Relaxed structures: F-43m AlSb(110) on F-43m ZnS(110)

3 cells of AlSb(110) on 4 of ZnS(110), with [1-1-2] along [1-10]; the film is strained by +0.6% and +0.6% in the plane and −0.3% along its normal. The learned potential PET-MAD placed the film on the substrate, for up to three pairs of terminations. DFT then relaxed up to 6 Å on each side of the interface, with the rest of the substrate held and the rest of the film rigid, and the same atoms of each slab alone.

The interface (33 Al, 40 S, 33 Sb and 40 Zn atoms), relaxed in r2SCAN+rVV10:
146
Lattice="7.595 0 0 0 10.7409 0 0 0 56" pbc="T T F"
S 3.796 4.121 7.361
S 7.593 4.121 7.361
S 3.796 9.491 7.361
S 7.593 9.491 7.361
Zn 1.896 3.067 7.926
Zn 5.693 3.067 7.926
Zn 1.896 8.438 7.926
Zn 5.693 8.438 7.926
Zn 0.002 5.366 9.301
Zn 3.799 5.366 9.301
Zn 0.002 10.737 9.301
Zn 3.799 10.737 9.301
S 1.9 1.343 9.403
S 5.697 1.343 9.403
S 1.9 6.714 9.403
S 5.697 6.714 9.403
Zn 1.9 2.696 11.309
Zn 5.697 2.696 11.309
S 0.001 4.047 11.26
S 3.799 4.047 11.26
Zn 1.9 8.066 11.309
Zn 5.697 8.066 11.309
S 0.001 9.418 11.26
S 3.799 9.418 11.26
Zn 0 0 13.18
Zn 3.798 0 13.18
S 1.899 1.343 13.18
S 5.696 1.343 13.18
Zn 0 5.37 13.18
Zn 3.798 5.37 13.18
S 1.899 6.713 13.18
S 5.696 6.713 13.18
Zn 1.899 2.685 15.079
Zn 5.696 2.685 15.079
S 0 4.028 15.079
S 3.798 4.028 15.079
Zn 1.899 8.056 15.079
Zn 5.696 8.056 15.079
S 0 9.398 15.079
S 3.798 9.398 15.079
Zn 0 0 16.977
Zn 3.798 0 16.977
S 1.899 1.343 16.977
S 5.696 1.343 16.977
Zn 0 5.37 16.977
Zn 3.798 5.37 16.977
S 1.899 6.713 16.977
S 5.696 6.713 16.977
Zn 1.899 2.685 18.876
Zn 5.696 2.685 18.876
S 0 4.028 18.876
S 3.798 4.028 18.876
Zn 1.899 8.056 18.876
Zn 5.696 8.056 18.876
S 0 9.398 18.876
S 3.798 9.398 18.876
S 5.684 1.304 20.704
Zn 0.056 5.429 20.726
S 1.898 1.315 20.819
Zn 3.747 5.416 20.76
S 5.703 6.696 20.784
S 1.898 6.811 20.835
Zn 3.786 10.715 20.752
Zn 7.589 10.704 20.818
Zn 5.685 2.859 22.411
S 0.065 4.025 22.54
S 3.845 9.283 22.624
S 3.73 4.095 22.655
Zn 5.754 7.941 22.748
Zn 1.922 2.635 22.763
Zn 1.836 8.105 22.832
S 7.542 9.418 22.78
Zn 4.095 0.292 23.982
S 5.735 1.755 24.346
Zn 7.355 0.12 24.66
S 1.99 1.051 24.686
Zn 7.492 4.883 24.672
Zn 3.73 5.202 24.731
S 5.666 6.573 24.674
S 1.843 6.667 24.681
Al 3.383 1.036 26.643
Al 6.027 7.648 26.695
Sb 5.817 10.266 26.729
Sb 3.402 3.648 26.806
Al 0.757 4.134 26.802
Sb 0.957 6.846 27.055
Sb 2.128 10.663 28.778
Al 7.105 0.57 28.862
Sb 4.78 6.897 28.929
Al 2.38 8.023 28.929
Sb 7.106 3.248 28.957
Al 4.646 4.26 29.008
Al 3.381 0.696 31.029
Al 0.855 4.247 31.03
Sb 0.944 6.959 30.979
Sb 3.363 3.351 31.119
Al 6.01 7.855 31.076
Sb 5.906 10.512 31.084
Al 7.216 0.685 33.22
Sb 7.209 3.367 33.22
Al 4.685 4.266 33.22
Sb 4.677 6.947 33.22
Al 2.153 7.846 33.22
Sb 2.145 10.527 33.22
Al 3.419 0.685 35.393
Sb 3.411 3.367 35.393
Al 0.887 4.266 35.393
Sb 0.88 6.947 35.393
Al 5.95 7.846 35.393
Sb 5.943 10.527 35.393
Al 7.216 0.685 37.567
Sb 7.209 3.367 37.567
Al 4.685 4.266 37.567
Sb 4.677 6.947 37.567
Al 2.153 7.846 37.567
Sb 2.145 10.527 37.567
Al 3.419 0.685 39.74
Sb 3.411 3.367 39.74
Al 0.887 4.266 39.74
Sb 0.88 6.947 39.74
Al 5.95 7.846 39.74
Sb 5.943 10.527 39.74
Al 7.216 0.685 41.914
Sb 7.209 3.367 41.914
Al 4.685 4.266 41.914
Sb 4.677 6.947 41.914
Al 2.153 7.846 41.914
Sb 2.145 10.527 41.914
Al 3.432 0.694 44.069
Sb 3.433 3.379 44.105
Al 0.9 4.274 44.069
Sb 0.901 6.959 44.105
Al 5.963 7.855 44.069
Sb 5.964 10.54 44.105
Sb 7.188 3.354 46.223
Sb 4.656 6.935 46.223
Sb 2.124 10.515 46.223
Al 7.191 0.67 46.346
Al 4.659 4.251 46.346
Al 2.128 7.831 46.346
Al 3.8 0.969 47.871
Al 1.269 4.549 47.871
Al 6.332 8.129 47.871
Sb 3.558 3.481 48.66
Sb 1.026 7.061 48.66
Sb 6.089 10.642 48.66

The strained slab of F-43m AlSb(110) alone (33 Al and 33 Sb atoms), relaxed in r2SCAN+rVV10:
66
Lattice="7.595 0 0 0 10.7409 0 0 0 35.84" pbc="T T F"
Sb 3.557 3.463 6.827
Sb 1.025 7.043 6.827
Sb 6.089 10.624 6.827
Al 3.798 0.95 7.615
Al 1.266 4.53 7.615
Al 6.33 8.111 7.615
Al 7.187 0.662 9.138
Al 4.655 4.242 9.138
Al 2.123 7.823 9.139
Sb 7.185 3.345 9.265
Sb 4.654 6.925 9.265
Sb 2.122 10.506 9.265
Al 3.421 0.695 11.42
Sb 3.423 3.38 11.381
Al 0.89 4.275 11.42
Sb 0.891 6.961 11.381
Al 5.953 7.856 11.42
Sb 5.954 10.541 11.381
Al 7.199 0.691 13.573
Sb 7.191 3.372 13.573
Al 4.667 4.271 13.573
Sb 4.66 6.953 13.573
Al 2.136 7.852 13.573
Sb 2.128 10.533 13.573
Al 3.402 0.691 15.746
Sb 3.394 3.372 15.746
Al 0.87 4.271 15.746
Sb 0.862 6.953 15.746
Al 5.933 7.852 15.746
Sb 5.926 10.533 15.746
Al 7.199 0.691 17.92
Sb 7.191 3.372 17.92
Al 4.667 4.271 17.92
Sb 4.66 6.953 17.92
Al 2.136 7.852 17.92
Sb 2.128 10.533 17.92
Al 3.402 0.691 20.093
Sb 3.394 3.372 20.093
Al 0.87 4.271 20.093
Sb 0.862 6.953 20.093
Al 5.933 7.852 20.093
Sb 5.926 10.533 20.093
Al 7.199 0.691 22.267
Sb 7.191 3.372 22.267
Al 4.667 4.271 22.267
Sb 4.66 6.953 22.267
Al 2.136 7.852 22.267
Sb 2.128 10.533 22.267
Al 3.414 0.7 24.421
Al 0.883 4.28 24.421
Al 5.946 7.86 24.421
Sb 3.416 3.385 24.458
Sb 0.884 6.965 24.458
Sb 5.947 10.545 24.458
Sb 7.17 3.36 26.576
Sb 4.639 6.94 26.576
Sb 2.107 10.521 26.576
Al 7.174 0.676 26.699
Al 4.642 4.256 26.699
Al 2.111 7.837 26.699
Al 3.783 0.974 28.224
Al 1.251 4.555 28.224
Al 6.315 8.135 28.224
Sb 3.541 3.487 29.013
Sb 1.009 7.067 29.013
Sb 6.072 10.647 29.013
